Relaxed structures from a DFT study of Mo(N(CH3)2) adsorbed on Mo(110)

They can include metastable forms and reference structures, such as a clean host or a free molecule. Learned potentials proposed many of the starting structures, and made any amorphous part.

A slab (C2H6Mo65N), relaxed in rev-vdW-DF2 with the first 32 atoms held:
74
Lattice="10.9074 0 0 -3.6358 10.2836 0 0 0 25" pbc="T T F"
Mo 0 0 6
Mo 2.727 0 6
Mo 5.454 0 6
Mo 8.181 0 6
Mo -0.909 2.571 6
Mo 1.818 2.571 6
Mo 4.545 2.571 6
Mo 7.272 2.571 6
Mo -1.818 5.142 6
Mo 0.909 5.142 6
Mo 3.636 5.142 6
Mo 6.363 5.142 6
Mo -2.727 7.713 6
Mo 0 7.713 6
Mo 2.727 7.713 6
Mo 5.454 7.713 6
Mo 0.909 1.285 8.226
Mo 3.636 1.285 8.226
Mo 6.363 1.285 8.226
Mo 9.089 1.285 8.226
Mo 0 3.856 8.226
Mo 2.727 3.856 8.226
Mo 5.454 3.856 8.226
Mo 8.181 3.856 8.226
Mo -0.909 6.427 8.226
Mo 1.818 6.427 8.226
Mo 4.545 6.427 8.226
Mo 7.272 6.427 8.226
Mo -1.818 8.998 8.226
Mo 0.909 8.998 8.226
Mo 3.636 8.998 8.226
Mo 6.363 8.998 8.226
Mo 4.567 2.588 10.436
Mo 8.172 7.686 10.436
Mo 2.716 0.008 10.455
Mo 5.457 0.009 10.464
Mo 8.177 0.004 10.455
Mo -0.897 2.562 10.475
Mo 1.829 2.572 10.47
Mo 7.28 2.571 10.456
Mo -1.815 5.134 10.456
Mo 0.904 5.144 10.455
Mo 3.629 5.146 10.469
Mo 6.363 5.141 10.471
Mo -0.008 7.707 10.464
Mo 2.722 7.716 10.458
Mo 5.448 7.718 10.47
Mo 7.274 10.272 10.47
Mo 3.635 1.276 12.649
Mo 6.383 1.264 12.618
Mo 9.05 1.293 12.607
Mo 5.45 3.836 12.581
Mo -0.02 3.891 12.607
Mo 2.717 3.891 12.587
Mo 8.174 3.861 12.604
Mo -0.882 6.415 12.618
Mo 1.816 6.448 12.622
Mo 4.542 6.429 12.599
Mo 7.29 6.438 12.58
Mo -1.81 9.002 12.649
Mo 0.965 8.959 12.634
Mo 3.615 8.993 12.622
Mo 6.327 8.995 12.587
Mo 0.842 1.333 12.792
Mo 2.522 0.145 14.458
N 0.83 1.341 15.007
H 1.995 3.099 15.295
H 6.833 9.941 15.293
H 9.69 1.241 15.6
H 0.242 3.305 15.6
C 10.633 0.663 15.705
C 1.101 2.609 15.706
H -0.054 0.568 16.787
H 1.263 2.432 16.788

A slab (C2H6Mo65N), relaxed in rev-vdW-DF2 with the first 32 atoms held:
74
Lattice="10.9074 0 0 -3.6358 10.2836 0 0 0 25" pbc="T T F"
Mo 0 0 6
Mo 2.727 0 6
Mo 5.454 0 6
Mo 8.181 0 6
Mo -0.909 2.571 6
Mo 1.818 2.571 6
Mo 4.545 2.571 6
Mo 7.272 2.571 6
Mo -1.818 5.142 6
Mo 0.909 5.142 6
Mo 3.636 5.142 6
Mo 6.363 5.142 6
Mo -2.727 7.713 6
Mo 0 7.713 6
Mo 2.727 7.713 6
Mo 5.454 7.713 6
Mo 0.909 1.285 8.226
Mo 3.636 1.285 8.226
Mo 6.363 1.285 8.226
Mo 9.089 1.285 8.226
Mo 0 3.856 8.226
Mo 2.727 3.856 8.226
Mo 5.454 3.856 8.226
Mo 8.181 3.856 8.226
Mo -0.909 6.427 8.226
Mo 1.818 6.427 8.226
Mo 4.545 6.427 8.226
Mo 7.272 6.427 8.226
Mo -1.818 8.998 8.226
Mo 0.909 8.998 8.226
Mo 3.636 8.998 8.226
Mo 6.363 8.998 8.226
Mo 4.561 2.605 10.429
Mo -0.031 7.702 10.439
Mo -0.897 10.255 10.448
Mo 5.458 0.028 10.458
Mo 8.18 0.003 10.468
Mo -0.908 2.566 10.457
Mo 1.816 2.57 10.465
Mo 7.281 2.572 10.462
Mo 0.91 5.137 10.454
Mo 3.633 5.148 10.453
Mo 9.088 5.132 10.464
Mo 6.367 5.153 10.472
Mo 2.734 7.712 10.458
Mo 5.45 7.721 10.467
Mo 8.166 7.708 10.459
Mo -3.619 10.272 10.486
Mo 0.874 1.327 12.6
Mo 3.643 1.337 12.62
Mo 6.355 1.267 12.638
Mo 9.076 1.279 12.619
Mo -0.005 3.844 12.614
Mo 8.183 3.841 12.594
Mo 2.704 3.893 12.618
Mo 5.44 3.852 12.581
Mo -0.916 6.431 12.565
Mo 1.856 6.362 12.621
Mo 4.54 6.444 12.616
Mo 7.273 6.441 12.592
Mo 0.969 8.905 12.622
Mo 3.649 8.99 12.649
Mo 6.339 9.005 12.601
Mo -1.781 9.027 12.805
Mo 0.125 10.099 14.487
N -1.766 9.287 15.001
H 0.93 0.918 15.132
H -1.004 7.336 15.385
H 7.174 9.818 15.621
C -2.702 10.222 15.643
H 8.176 7.563 15.797
C -1.736 8.045 15.798
H 1.218 0.12 16.699
H -1.457 8.265 16.847
